Relaxed structures from a DFT study of these cases:
- W on Ga's site with added F near the interface of amorphous SiO2 on amorphous InGaZnO4 (model 2)
- W on Ga's site near the interface of amorphous SiO2 on amorphous InGaZnO4 (model 2)

They can include metastable forms and reference structures, such as a clean host or a free molecule. Learned potentials proposed many of the starting structures, and made any amorphous part.

A periodic cell (FGa19In20O150Si35WZn20, charge +2), relaxed in r2SCAN:
246
Lattice="11 0 0 0 11 0 0 0 26.7144" pbc="T T T"
In 8.436 5.798 0.044
Zn 9.047 1.164 0.181
O 7.021 1.471 0.162
O 3.574 9.047 0.157
Zn 10.787 3.524 0.531
O 7.252 3.974 0.509
O 6.755 6.924 0.722
Zn 5.907 0.165 0.907
O 6.828 9.49 0.903
O 9.781 10.55 0.94
Ga 2.594 10.519 1.064
Zn 2.711 7.554 1.204
O 9.794 7.8 1.252
O 3.991 6.202 1.637
Zn 2.44 2.563 1.657
O 4.268 0.071 1.782
O 9.616 2.442 1.777
O 1.457 9.199 1.771
O 1.08 4.108 1.953
O 9.103 5.31 2.046
O 1.674 0.871 2.107
In 8.561 9.223 2.197
Zn 10.654 0.738 2.319
Zn 10.8 6.537 2.258
In 7.908 3.45 2.507
In 5.749 6.651 2.526
O 1.565 6.857 2.938
O 3.541 3.283 3.011
In 2.867 5.215 3.12
O 6.644 2.03 3.344
O 7.52 7.665 3.421
Ga 4.587 10.307 3.46
O 8.981 10.848 3.462
In 0.001 3.601 3.64
O 6.776 5.1 3.627
Ga 1.688 8.641 3.561
O 3.591 8.765 3.641
Ga 8.523 5.984 3.756
O 6.389 10.226 3.826
Zn 4.883 2.415 4.058
Zn 1.987 0.9 4.172
O 0.215 1.669 4.214
Ga 7.472 0.691 4.298
O 10.178 6.578 4.272
O 9.118 3.99 4.367
O 4.469 6.284 4.37
O 3.893 0.666 4.496
O 1.078 10.085 4.582
Zn 10.204 0.146 5.014
O 1.576 4.579 5.016
Zn 6.746 8.634 5.002
Ga 5.758 5.227 5.315
Ga 3.728 7.717 5.399
O 1.799 7.829 5.536
O 4.596 3.699 5.623
O 8.612 1.237 5.692
O 9.509 9.035 5.654
In 0.393 6.213 5.904
O 4.94 9.05 5.936
Ga 2.775 3.569 6.1
O 6.708 6.856 6.107
O 6.037 1.202 6.324
O 2.348 1.768 6.342
In 9.011 3.246 6.379
O 7.066 4.344 6.413
Ga 1.245 9.515 6.399
In 4.279 0.15 6.545
F 7.383 9.667 6.664
O 10.986 10.919 6.872
O 9.619 5.34 6.962
O 4.075 6.658 6.974
Zn 5.966 2.933 7.248
Ga 7.863 5.914 7.231
O 2.734 9.941 7.334
Zn 7.63 0.7 7.363
Ga 0.829 1.477 7.442
W 9.357 9.124 7.398
O 10.847 3.033 7.465
Zn 5.571 7.86 7.461
O 0.096 8.565 7.82
O 2.837 4.046 7.882
O 1.248 6.177 7.924
O 8.535 7.682 8.014
O 8.016 2.454 8.186
Ga 3.067 5.873 8.257
Zn 0.016 4.684 8.485
O 8.725 10.447 8.528
O 4.392 0.674 8.681
Zn 3.237 2.427 8.884
O 7.177 5.617 8.976
O 1.566 1.315 9.123
O 5.434 3.196 9.065
O 5.429 8.8 9.063
In 3.527 9.754 9.246
Ga 0.621 7.558 9.372
O 10.403 6.183 9.691
O 2.447 7.831 9.743
O 4.16 5.873 9.782
Ga 8.515 2.546 9.931
Ga 5.676 4.807 9.871
Ga 8.646 5.839 10.098
O 9.912 1.397 10.198
Zn 9.641 10.522 10.302
In 5.258 1.448 10.462
Ga 0.635 1.914 10.578
O 10.905 8.982 10.623
O 8.988 4.143 10.745
In 6.675 8.81 10.665
O 3.576 2.61 10.832
O 0.926 3.726 10.898
O 3.218 10.503 11.121
O 7.239 1.947 11.165
Ga 3.58 7.076 11.212
O 7.975 7.119 11.227
O 5.776 10.621 11.439
O 8.381 9.751 11.598
Ga 2.634 3.867 11.687
O 6.038 4.785 11.669
In 1.39 9.951 11.84
O 5.255 7.828 11.948
Zn 10.493 4.575 12.027
O 0.783 0.985 12.154
O 2.955 5.623 12.245
In 9.601 8.089 12.356
O 2.674 8.213 12.477
Zn 7.019 3.385 12.605
O 10.761 6.386 12.571
In 7.306 0.319 12.69
In 6.712 6.349 12.883
In 4.213 9.712 12.893
Zn 1.354 7.025 13.32
O 2.53 3.379 13.455
O 0.236 9.019 13.497
O 6.097 1.999 13.593
O 8.047 4.72 13.636
O 10.318 3.452 13.709
O 8.887 0.652 13.878
In 0.913 2.041 13.939
O 8.147 7.579 13.881
O 2.355 10.508 13.901
O 5.596 10.599 14.194
In 3.389 5.05 14.307
O 5.216 6.197 14.421
Si 1.076 9.872 14.637
Si 9.15 4.083 14.678
Si 5.533 1.112 14.84
O 0.088 0.095 15.082
O 2.089 6.494 15.14
Si 9.44 10.977 15.208
O 4.043 1.544 15.274
Si 8.11 8.102 15.424
O 8.939 9.467 15.39
O 8.305 3.012 15.537
O 3.961 8.226 15.598
Si 5.239 7.229 15.713
O 1.565 2.52 15.778
O 9.84 5.061 15.787
O 6.524 8.171 15.767
O 1.399 8.931 15.893
O 6.503 1.223 16.134
Si 2.478 7.757 16.122
Si 3.084 2.446 16.201
O 3.832 4.002 16.197
O 9.078 0.74 16.568
Si 7.923 1.858 16.594
O 8.755 7.219 16.579
O 5.063 6.233 16.97
Si 9.372 5.843 17.138
Si 4.625 4.761 17.471
O 3.129 1.969 17.72
O 2.573 7.49 17.689
O 5.901 3.912 17.885
O 8.242 5.035 17.949
O 7.925 2.403 18.102
O 10.543 6.213 18.182
O 0.714 0.802 18.434
Si 7.372 3.836 18.574
O 3.613 4.861 18.694
Si 1.975 1.792 18.835
O 1.361 3.219 19.272
Si 2.561 7.937 19.252
O 9.832 9.793 19.273
O 2.975 9.478 19.48
Si 10.823 0.064 19.589
Si 10.831 6.58 19.747
O 1.1 7.571 19.805
O 2.846 1.107 20.018
O 3.616 7.063 20.085
O 7.354 3.897 20.172
Si 3.769 5.47 20.201
O 9.901 1.153 20.381
O 0.1 5.178 20.53
O 9.652 7.445 20.458
Si 9.255 9.009 20.619
O 0.929 10.508 20.649
Si 2.526 10.619 20.556
Si 1.226 4.016 20.675
O 5.232 5.258 20.766
O 7.663 9.072 20.974
O 2.625 4.745 21.069
Si 6.476 4.476 21.399
Si 9.364 0.608 21.82
O 0.943 2.877 21.786
O 7.742 0.564 21.919
O 9.787 9.993 21.857
O 3.157 10.488 22.009
Si 7.212 10.035 22.23
O 5.872 3.252 22.255
O 7.33 5.509 22.264
O 5.623 9.89 22.326
O 10.019 1.521 22.98
Si 4.378 10.624 23.029
Si 0.445 2.272 23.183
O 4.854 1.117 23.404
O 9.633 5.013 23.384
O 8.834 7.431 23.356
Si 8.273 5.909 23.504
Si 5.309 2.638 23.61
O 7.816 9.747 23.722
O 1.396 1.227 24.008
O 3.967 3.398 24.177
O 0.477 3.488 24.238
O 0.97 6.024 24.257
Si 8.884 8.701 24.356
O 3.887 9.934 24.399
Si 10.799 4.918 24.468
O 6.468 2.822 24.746
O 3.252 7.351 24.813
O 10.324 9.22 24.797
O 7.569 5.659 24.91
Si 2.079 6.38 25.378
O 5.617 8.344 25.439
Si 4.032 8.666 25.367
Si 1.239 1.262 25.628
Si 3.48 3.54 25.702
O 8.207 8.208 25.786
O 2.756 4.965 25.922
O 10.268 4.944 26.028
O 10.821 1.82 26.19
O 2.406 2.365 26.24
O 1.575 10.804 26.235
Si 6.38 2.921 26.358
Si 6.777 8.27 26.524
O 1.326 7.157 26.587
O 4.772 3.184 26.67
In 0.036 9.034 26.71

A periodic cell (FGa19In20O150Si35WZn20, charge +3, net moment 1 μB), relaxed in r2SCAN:
246
Lattice="11 0 0 0 11 0 0 0 26.7144" pbc="T T T"
O 1.329 6.967 0.041
Zn 8.957 1.028 0.147
O 6.948 1.255 0.091
In 0.01 9.05 0.081
O 3.563 9.044 0.185
Zn 10.595 3.395 0.526
O 7.154 3.764 0.459
O 6.683 6.789 0.695
O 6.88 9.344 0.989
O 9.77 10.524 1.04
Zn 5.908 10.986 0.986
Ga 2.587 10.568 1.076
Zn 2.716 7.647 1.31
O 9.965 7.811 1.441
Zn 2.244 2.682 1.606
Zn 0.018 6.199 1.604
O 9.443 2.304 1.69
O 3.946 6.277 1.706
O 4.253 0.019 1.832
O 1.528 9.196 1.816
O 0.875 4.226 1.882
O 9.025 5.208 1.868
O 1.637 0.911 2.073
In 8.636 9.177 2.306
Zn 10.6 0.815 2.356
In 7.83 3.344 2.506
In 5.772 6.647 2.552
O 1.505 6.868 2.924
O 3.385 3.324 2.974
In 2.9 5.288 3.278
O 6.56 1.942 3.377
O 6.722 5.025 3.516
O 7.642 7.557 3.453
Ga 4.564 10.261 3.511
Ga 8.636 5.899 3.573
Ga 1.606 8.64 3.648
O 8.94 10.774 3.637
In 0.051 3.864 3.788
O 3.517 8.761 3.763
O 6.367 10.13 3.814
Zn 4.772 2.412 3.939
Zn 1.972 0.924 4.111
O 10.46 6.061 4.11
O 0.268 1.844 4.153
O 9.029 3.985 4.305
O 4.448 6.301 4.414
O 3.864 0.661 4.5
Ga 7.366 0.651 4.459
O 1.008 10.117 4.581
Zn 10.236 0.325 5.008
Zn 6.781 8.55 5.018
O 1.64 4.702 5.138
Ga 5.776 5.121 5.212
Ga 3.714 7.762 5.483
O 4.579 3.673 5.559
O 1.725 7.84 5.595
O 8.679 1.377 5.66
O 6.59 6.717 5.986
O 5.041 9.046 5.988
In 0.246 6.316 6.09
O 9.794 8.049 6.088
Ga 2.823 3.672 6.176
O 6.231 0.983 6.268
O 7.043 4.213 6.346
F 7.971 9.636 6.297
O 2.51 1.864 6.445
In 9.07 3.311 6.4
In 4.337 0.145 6.527
Ga 1.167 9.576 6.46
O 0.028 0.071 6.774
O 9.488 5.373 6.968
O 3.98 6.78 7.075
Zn 6.143 2.733 7.229
Ga 7.696 5.81 7.168
Zn 7.959 0.569 7.328
O 2.762 9.963 7.28
Ga 0.927 1.511 7.391
O 10.947 3.071 7.407
Zn 5.622 7.844 7.506
W 9.298 8.591 7.719
O 2.723 4.195 7.979
O 7.75 7.688 8.023
O 0.233 8.83 8.003
O 8.065 2.37 8.168
O 1.079 6.195 8.275
Ga 2.992 6.101 8.411
O 8.799 10.203 8.521
O 4.468 0.68 8.634
Zn 0.697 4.304 8.671
Zn 3.344 2.462 8.818
O 5.392 3.158 8.949
O 7.153 5.4 8.943
O 1.644 1.372 9.097
O 5.374 8.795 9.12
O 9.806 7.303 9.182
In 3.531 9.812 9.216
Ga 0.675 7.763 9.483
O 2.548 7.834 9.721
O 4.186 5.867 9.834
Ga 8.599 2.686 9.879
Ga 5.643 4.73 9.853
Ga 8.616 6.003 9.896
O 9.959 1.479 10.168
Zn 9.727 10.588 10.24
In 5.316 1.456 10.428
O 9.318 4.364 10.386
Ga 0.7 1.936 10.541
In 6.736 8.854 10.614
O 1.029 3.801 10.704
O 0.048 9.168 10.728
O 3.668 2.678 10.8
O 7.319 2.096 11.122
O 3.327 10.594 11.108
Ga 3.698 7.121 11.232
O 7.977 7.126 11.202
O 5.889 10.686 11.416
O 8.45 9.794 11.545
Ga 2.72 3.938 11.63
O 6.029 4.793 11.647
Zn 10.555 4.649 11.934
In 1.514 10.071 11.907
O 10.961 6.53 12.019
O 5.35 7.882 11.971
O 0.841 1.081 12.14
O 2.975 5.686 12.243
In 9.655 8.16 12.289
O 2.775 8.287 12.431
In 7.413 0.4 12.634
Zn 6.948 3.417 12.633
In 6.755 6.373 12.843
In 4.319 9.741 12.871
Zn 1.408 7.078 13.192
O 2.509 3.427 13.381
O 6.108 1.98 13.547
O 8.09 4.742 13.533
O 0.317 8.938 13.545
O 10.393 3.591 13.614
O 9.009 0.737 13.796
O 8.301 7.51 13.84
In 0.921 2.098 13.924
O 2.391 10.519 13.898
O 5.655 10.599 14.2
In 3.38 5.057 14.3
O 5.247 6.14 14.38
Si 9.181 4.135 14.601
Si 1.129 9.857 14.656
Si 5.561 1.113 14.821
O 0.13 0.084 15.048
Si 9.482 0.009 15.136
O 2.07 6.535 15.05
O 4.069 1.555 15.247
O 8.89 9.53 15.247
O 8.371 3.007 15.411
Si 8.182 8.103 15.357
O 4.012 8.173 15.575
O 1.582 2.543 15.749
O 9.813 5.114 15.735
Si 5.287 7.172 15.673
O 6.589 8.091 15.663
O 1.49 8.973 15.938
O 6.547 1.277 16.095
Si 2.514 7.739 16.092
Si 3.097 2.433 16.19
O 3.822 3.996 16.179
O 9.116 0.758 16.5
Si 7.984 1.896 16.52
O 8.877 7.322 16.56
O 5.115 6.193 16.942
Si 9.36 5.883 17.108
Si 4.639 4.734 17.451
O 2.596 7.39 17.642
O 3.115 1.917 17.695
O 5.897 3.843 17.832
O 8.148 5.124 17.854
O 8.035 2.482 18.006
O 10.521 6.134 18.19
O 0.701 0.759 18.437
Si 7.378 3.86 18.503
O 3.634 4.829 18.676
Si 1.978 1.734 18.831
Si 2.563 7.875 19.2
O 1.383 3.166 19.275
O 9.821 9.74 19.288
O 2.954 9.426 19.393
Si 10.816 0.012 19.594
Si 10.837 6.522 19.744
O 1.102 7.515 19.751
O 2.857 1.033 20
O 7.351 3.862 20.1
O 3.614 7.027 20.064
Si 3.78 5.436 20.186
O 9.889 1.095 20.39
O 0.121 5.128 20.533
O 9.676 7.39 20.478
Si 2.529 10.536 20.512
Si 9.27 8.952 20.644
O 0.933 10.448 20.636
Si 1.247 3.967 20.675
O 5.248 5.237 20.744
O 7.684 8.989 21.025
O 2.648 4.698 21.059
Si 6.495 4.44 21.346
Si 9.358 0.553 21.832
O 0.959 2.835 21.793
O 9.803 9.944 21.878
O 3.181 10.327 21.948
O 7.738 0.481 21.965
O 7.411 5.477 22.141
O 5.888 3.239 22.236
Si 7.232 9.945 22.284
O 5.647 9.772 22.394
O 10 1.498 22.975
Si 4.367 10.525 22.998
Si 0.436 2.225 23.177
O 4.795 1.054 23.269
O 9.651 4.949 23.384
Si 8.287 5.843 23.433
O 8.877 7.357 23.381
Si 5.277 2.556 23.54
O 7.843 9.66 23.78
O 1.36 1.15 23.997
O 3.934 3.299 24.143
O 0.486 3.432 24.252
O 0.974 5.968 24.362
Si 8.901 8.604 24.407
O 3.862 9.873 24.392
Si 10.798 4.857 24.488
O 6.42 2.66 24.701
O 7.46 5.547 24.766
O 3.228 7.3 24.94
O 10.326 9.148 24.876
Si 4.032 8.636 25.398
Si 2.097 6.274 25.483
O 5.624 8.348 25.491
Si 1.167 1.189 25.611
Si 3.448 3.409 25.669
O 8.222 8.051 25.826
O 2.806 4.862 25.958
O 10.204 4.88 26.03
O 10.731 1.716 26.151
O 2.309 2.309 26.223
Si 6.304 2.697 26.308
O 1.531 10.744 26.252
O 4.708 2.967 26.636
In 8.225 5.54 26.63
Si 6.793 8.175 26.562

A periodic cell (FGa19In20O150Si35WZn20, charge +4), relaxed in r2SCAN:
246
Lattice="11 0 0 0 11 0 0 0 26.7144" pbc="T T T"
O 1.322 7.039 0.012
Zn 8.981 1.034 0.149
O 6.972 1.283 0.095
In 0.065 9.036 0.08
O 3.581 9.042 0.201
Zn 10.62 3.436 0.529
O 7.172 3.785 0.471
O 6.72 6.811 0.702
Zn 5.927 0.005 0.966
O 6.92 9.375 0.979
O 9.826 10.549 1.095
Ga 2.618 10.576 1.084
Zn 2.717 7.635 1.301
O 9.955 7.847 1.448
Zn 2.273 2.695 1.605
O 9.461 2.31 1.677
O 3.972 6.259 1.676
O 4.284 0.03 1.829
Zn 10.96 6.253 1.841
O 1.529 9.235 1.822
O 0.891 4.227 1.918
O 9.043 5.221 1.889
O 1.706 0.926 2.121
Zn 10.693 0.868 2.315
In 8.626 9.177 2.328
In 7.826 3.314 2.507
In 5.773 6.627 2.538
O 1.565 6.906 2.89
O 3.388 3.32 2.997
In 2.881 5.296 3.235
O 6.562 1.915 3.39
O 6.718 5.009 3.524
O 7.62 7.547 3.454
Ga 4.569 10.261 3.5
Ga 8.587 5.858 3.62
Ga 1.605 8.648 3.643
O 8.904 10.745 3.684
In 0.011 3.86 3.799
O 3.506 8.784 3.789
O 6.364 10.1 3.834
Zn 4.776 2.401 3.95
O 0.2 1.801 4.083
O 10.384 6.069 4.099
Zn 1.983 0.988 4.243
O 8.991 3.897 4.302
O 4.431 6.285 4.403
O 3.904 0.645 4.532
Ga 7.336 0.625 4.495
O 0.957 10.123 4.591
Zn 10.231 0.255 4.991
Zn 6.782 8.514 5.028
O 1.601 4.712 5.109
Ga 5.744 5.104 5.218
Ga 3.703 7.739 5.474
O 4.558 3.648 5.573
O 1.713 7.844 5.585
O 8.723 1.307 5.681
In 0.212 6.316 6.046
O 6.572 6.689 5.987
O 5.049 9.008 6.001
Ga 2.78 3.667 6.137
O 9.791 8.062 6.091
O 2.339 1.869 6.243
O 6.279 0.967 6.261
O 7.022 4.19 6.345
F 7.947 9.622 6.315
In 9.042 3.3 6.393
In 4.406 0.06 6.526
Ga 1.157 9.552 6.475
O 10.994 0.055 6.768
O 9.469 5.365 6.947
O 3.963 6.754 7.065
Zn 6.128 2.717 7.243
Ga 7.681 5.79 7.172
O 2.757 9.972 7.266
Zn 7.989 0.54 7.365
Ga 0.885 1.52 7.37
O 10.892 3.064 7.42
Zn 5.605 7.799 7.526
W 9.288 8.569 7.732
O 2.694 4.155 7.945
O 7.739 7.663 8.017
O 0.23 8.824 8.011
O 8.039 2.351 8.162
O 1.068 6.181 8.267
Ga 2.971 6.069 8.398
O 8.791 10.172 8.546
O 4.462 0.687 8.598
Zn 0.648 4.308 8.672
Zn 3.348 2.48 8.832
O 7.147 5.377 8.946
O 1.654 1.391 9.047
O 5.376 3.148 8.954
O 5.373 8.809 9.104
O 9.801 7.282 9.177
In 3.518 9.804 9.21
Ga 0.671 7.747 9.493
O 2.546 7.827 9.71
O 4.166 5.843 9.82
Ga 8.601 2.669 9.875
Ga 5.636 4.722 9.862
Ga 8.61 5.985 9.903
O 9.973 1.464 10.117
Zn 9.722 10.581 10.269
In 5.306 1.435 10.434
O 9.334 4.347 10.361
Ga 0.71 1.928 10.516
In 6.73 8.842 10.613
O 1.032 3.792 10.689
O 0.042 9.156 10.728
O 3.66 2.665 10.802
O 7.318 2.081 11.109
O 3.322 10.601 11.092
Ga 3.689 7.111 11.223
O 7.972 7.114 11.198
O 5.882 10.672 11.411
Ga 2.714 3.936 11.63
O 6.024 4.78 11.648
O 8.441 9.78 11.554
Zn 10.56 4.642 11.932
In 1.51 10.066 11.902
O 10.968 6.525 11.992
O 5.342 7.867 11.956
O 0.838 1.078 12.116
O 2.971 5.682 12.24
In 9.652 8.147 12.296
O 2.771 8.287 12.416
In 7.399 0.381 12.646
Zn 6.954 3.403 12.632
In 6.751 6.361 12.846
In 4.311 9.73 12.873
Zn 1.406 7.073 13.191
O 2.51 3.419 13.376
O 6.094 1.973 13.533
O 8.101 4.733 13.512
O 0.318 8.926 13.54
O 10.401 3.588 13.607
O 9.008 0.745 13.781
O 8.301 7.496 13.838
In 0.922 2.087 13.915
O 2.386 10.517 13.885
O 5.657 10.596 14.19
In 3.376 5.05 14.306
O 5.243 6.135 14.374
Si 9.186 4.133 14.592
Si 1.126 9.852 14.65
Si 5.557 1.112 14.817
O 0.126 0.083 15.03
O 2.069 6.537 15.046
Si 9.477 0.013 15.123
O 4.065 1.546 15.246
O 8.879 9.534 15.218
O 8.372 3.008 15.401
Si 8.182 8.102 15.351
O 4.012 8.173 15.561
O 1.583 2.536 15.741
O 9.811 5.121 15.722
Si 5.285 7.17 15.667
O 6.589 8.085 15.655
O 1.491 8.976 15.933
O 6.548 1.28 16.084
Si 2.516 7.742 16.088
Si 3.096 2.427 16.19
O 3.819 3.99 16.179
O 9.114 0.757 16.489
Si 7.985 1.9 16.514
O 8.887 7.333 16.555
O 5.108 6.191 16.934
Si 9.36 5.888 17.1
Si 4.636 4.733 17.45
O 2.603 7.404 17.641
O 3.114 1.915 17.695
O 5.895 3.844 17.833
O 8.143 5.13 17.838
O 8.037 2.487 17.999
O 10.518 6.13 18.186
O 0.706 0.76 18.442
Si 7.379 3.866 18.496
O 3.633 4.835 18.676
Si 1.981 1.738 18.835
Si 2.561 7.882 19.199
O 1.384 3.168 19.278
O 9.821 9.749 19.292
O 2.949 9.433 19.408
Si 10.817 0.021 19.595
Si 10.838 6.525 19.737
O 1.095 7.527 19.741
O 2.855 1.039 20.01
O 7.359 3.877 20.095
O 3.607 7.033 20.067
Si 3.783 5.443 20.184
O 9.893 1.104 20.396
O 0.129 5.137 20.534
O 9.673 7.392 20.474
Si 2.531 10.543 20.527
Si 9.273 8.952 20.639
O 0.929 10.456 20.648
Si 1.254 3.975 20.675
O 5.255 5.253 20.739
O 7.692 9.001 21.041
O 2.657 4.7 21.061
Si 6.502 4.458 21.338
Si 9.371 0.566 21.839
O 0.965 2.846 21.798
O 9.812 9.947 21.881
O 7.752 0.493 21.98
O 3.182 10.342 21.966
O 7.418 5.498 22.138
O 5.899 3.261 22.24
Si 7.236 9.961 22.293
O 5.654 9.797 22.415
O 10.022 1.494 22.988
Si 4.369 10.552 23.014
Si 0.453 2.235 23.182
O 4.792 1.083 23.283
O 9.659 4.955 23.378
Si 8.301 5.855 23.424
O 8.904 7.369 23.389
Si 5.281 2.586 23.543
O 7.86 9.669 23.785
O 1.384 1.167 24.009
O 3.944 3.337 24.154
O 0.493 3.438 24.263
O 0.976 5.984 24.354
Si 8.923 8.618 24.412
O 3.877 9.9 24.416
Si 10.807 4.867 24.483
O 6.428 2.686 24.706
O 7.478 5.568 24.767
O 3.244 7.318 24.931
O 10.338 9.182 24.891
Si 4.048 8.648 25.403
Si 2.093 6.311 25.475
O 5.643 8.368 25.502
Si 1.196 1.211 25.62
Si 3.459 3.453 25.679
O 8.248 8.06 25.828
O 2.795 4.896 25.969
O 10.205 4.886 26.021
O 10.759 1.726 26.18
O 2.327 2.339 26.241
Si 6.316 2.725 26.311
O 1.562 10.771 26.269
O 4.723 3.007 26.646
In 8.253 5.556 26.636
Si 6.819 8.191 26.563

A periodic cell (FGa19In20O150Si35WZn20, charge +2), relaxed in r2SCAN:
246
Lattice="11 0 0 0 11 0 0 0 26.7144" pbc="T T T"
O 6.974 1.327 0.024
In 0.093 9.033 0.017
Zn 8.989 1.067 0.088
O 3.622 9.113 0.159
O 7.191 3.843 0.396
Zn 10.635 3.463 0.509
O 6.769 6.883 0.694
Zn 5.907 0.062 0.895
O 6.899 9.429 0.939
O 9.803 10.524 0.922
Ga 2.614 10.613 1.046
Zn 2.817 7.635 1.246
O 9.971 7.785 1.337
O 9.471 2.328 1.642
Zn 2.287 2.759 1.617
O 4.088 6.274 1.686
O 4.278 0.119 1.786
O 1.524 9.284 1.773
O 0.89 4.274 1.874
O 8.977 5.232 1.889
Zn 0.079 6.33 1.901
O 1.661 0.987 2.033
Zn 10.657 0.818 2.233
In 8.684 9.168 2.2
In 7.854 3.414 2.432
In 5.847 6.736 2.558
O 1.68 6.948 2.93
O 3.444 3.374 2.984
O 6.567 1.993 3.232
In 2.995 5.354 3.243
O 7.67 7.651 3.479
Ga 4.607 10.39 3.468
O 9.041 10.797 3.49
O 6.755 5.121 3.609
Ga 8.606 5.91 3.614
Ga 1.717 8.728 3.562
In 0.013 3.886 3.745
O 3.619 8.865 3.714
O 6.406 10.223 3.793
Zn 4.84 2.491 3.986
O 10.419 6.084 4.008
Zn 1.991 1.018 4.077
O 0.265 1.882 4.131
Ga 7.494 0.702 4.175
O 8.993 3.935 4.272
O 4.544 6.412 4.43
O 3.874 0.752 4.474
O 1.078 10.202 4.556
Zn 10.249 0.401 4.927
O 1.664 4.696 5.058
Zn 6.841 8.722 5.061
Ga 5.8 5.265 5.3
Ga 3.779 7.858 5.443
O 8.593 1.394 5.524
O 1.832 7.952 5.524
O 4.59 3.763 5.58
In 0.394 6.374 5.827
O 10.011 8.194 5.767
O 5.053 9.155 6.007
Ga 2.792 3.653 6.148
O 6.737 6.916 6.146
O 6.014 1.242 6.278
In 8.969 3.308 6.317
O 2.344 1.844 6.379
O 7.045 4.38 6.448
Ga 1.221 9.601 6.379
O 8.017 9.857 6.359
In 4.243 0.242 6.531
O 10.848 10.967 6.771
O 9.602 5.38 6.876
O 4.037 6.794 7.016
Zn 7.661 0.662 7.144
Zn 5.989 2.922 7.248
Ga 7.87 5.94 7.247
W 9.413 9.002 7.216
O 2.724 10.006 7.3
Ga 0.784 1.514 7.415
O 10.803 3.067 7.413
Zn 5.604 7.87 7.494
O 1.196 6.292 7.847
O 2.82 4.151 7.929
O 0.14 8.867 8.036
O 8.028 2.32 8.126
O 8.57 7.711 8.07
Ga 3.021 6.015 8.296
Zn 0.005 4.755 8.357
O 4.377 0.689 8.671
F 8.694 10.279 8.751
Zn 3.221 2.472 8.873
O 7.21 5.612 8.985
O 1.548 1.338 9.077
O 5.456 3.192 9.056
O 5.474 8.834 9.075
In 3.54 9.743 9.202
Ga 0.597 7.598 9.366
O 10.421 6.169 9.667
O 2.468 7.759 9.694
O 4.212 5.9 9.771
Ga 8.522 2.478 9.876
Ga 5.694 4.803 9.859
O 9.928 1.333 10.149
Ga 8.681 5.798 10.113
In 5.274 1.425 10.434
Zn 9.73 10.486 10.467
Ga 0.639 1.883 10.566
O 9.015 4.077 10.694
In 6.719 8.788 10.678
O 10.923 8.919 10.734
O 3.589 2.58 10.817
O 0.945 3.669 10.943
O 7.258 1.91 11.14
O 3.231 10.455 11.091
Ga 3.621 7.041 11.212
O 8.007 7.08 11.241
O 5.793 10.602 11.433
Ga 2.655 3.824 11.698
O 6.057 4.755 11.656
O 8.397 9.707 11.665
In 1.429 9.91 11.873
Zn 10.502 4.52 12.017
O 5.293 7.806 11.957
O 0.774 0.935 12.139
O 2.99 5.582 12.24
In 9.624 8.027 12.404
O 2.708 8.172 12.459
Zn 7.039 3.346 12.574
O 10.782 6.321 12.575
In 7.314 0.298 12.697
In 6.734 6.308 12.882
In 4.253 9.678 12.867
Zn 1.377 6.983 13.303
O 2.563 3.335 13.464
O 0.28 8.941 13.54
O 6.11 1.975 13.587
O 8.073 4.676 13.602
O 10.338 3.414 13.71
O 8.92 0.645 13.857
In 0.929 2.007 13.924
O 8.172 7.507 13.907
O 2.38 10.464 13.893
O 5.615 10.571 14.185
In 3.413 5.019 14.302
O 5.242 6.16 14.418
Si 9.164 4.051 14.664
Si 1.11 9.831 14.654
Si 5.547 1.084 14.833
O 0.112 0.056 15.066
O 2.109 6.471 15.122
Si 9.463 10.953 15.183
O 4.059 1.51 15.273
O 8.94 9.449 15.348
Si 8.132 8.073 15.432
O 8.313 2.983 15.519
O 3.991 8.187 15.595
Si 5.267 7.19 15.713
O 1.573 2.466 15.772
O 9.833 5.045 15.771
O 6.549 8.137 15.777
O 1.449 8.92 15.926
O 6.526 1.184 16.121
Si 2.508 7.72 16.115
Si 3.092 2.41 16.195
O 3.831 3.971 16.189
O 9.104 0.71 16.547
Si 7.945 1.823 16.573
O 8.801 7.224 16.599
O 5.097 6.187 16.963
Si 9.371 5.816 17.131
Si 4.633 4.721 17.461
O 3.142 1.938 17.716
O 2.601 7.414 17.672
O 5.893 3.844 17.866
O 8.208 5.016 17.904
O 7.953 2.372 18.078
O 10.536 6.143 18.193
O 0.72 0.786 18.429
Si 7.373 3.796 18.539
O 3.621 4.847 18.68
Si 1.988 1.767 18.833
Si 2.561 7.911 19.219
O 1.389 3.203 19.262
O 9.829 9.773 19.271
O 2.97 9.458 19.404
Si 10.828 0.041 19.579
Si 10.842 6.556 19.742
O 1.09 7.572 19.756
O 2.853 1.072 20.017
O 7.362 3.845 20.135
O 3.595 7.051 20.09
Si 3.791 5.463 20.181
O 9.912 1.134 20.372
O 0.154 5.173 20.54
O 9.668 7.421 20.461
Si 2.533 10.57 20.517
Si 9.273 8.987 20.627
O 0.937 10.469 20.626
Si 1.268 3.998 20.667
O 5.282 5.297 20.692
O 7.687 9.042 21.001
O 2.679 4.705 21.066
Si 6.497 4.483 21.34
Si 9.376 0.597 21.814
O 0.967 2.855 21.765
O 7.755 0.54 21.928
O 9.808 9.984 21.856
O 3.181 10.357 21.952
O 7.408 5.511 22.149
O 5.836 3.3 22.205
Si 7.247 10.008 22.259
O 5.662 9.845 22.365
O 10.021 1.531 22.962
Si 4.379 10.584 22.984
O 4.784 1.118 23.242
Si 0.454 2.269 23.162
O 8.866 7.429 23.332
O 9.677 5.029 23.352
Si 8.303 5.906 23.422
Si 5.255 2.621 23.52
O 7.87 9.737 23.75
O 1.394 1.21 23.977
O 3.921 3.366 24.124
O 0.505 3.494 24.209
O 1.001 6.028 24.323
Si 8.933 8.672 24.366
O 3.904 9.942 24.384
Si 10.823 4.919 24.458
O 6.421 2.737 24.652
O 7.508 5.626 24.774
O 10.377 9.176 24.813
O 3.269 7.367 24.878
Si 2.125 6.359 25.439
O 5.659 8.38 25.45
Si 4.069 8.693 25.377
Si 1.206 1.252 25.594
Si 3.462 3.49 25.66
O 8.256 8.145 25.787
O 2.828 4.948 25.937
O 10.231 4.922 25.993
O 10.767 1.778 26.119
O 2.33 2.389 26.208
O 1.583 10.807 26.212
Si 6.331 2.778 26.262
Si 6.827 8.243 26.525
O 4.737 3.046 26.602
In 8.307 5.639 26.634
O 1.383 7.089 26.693
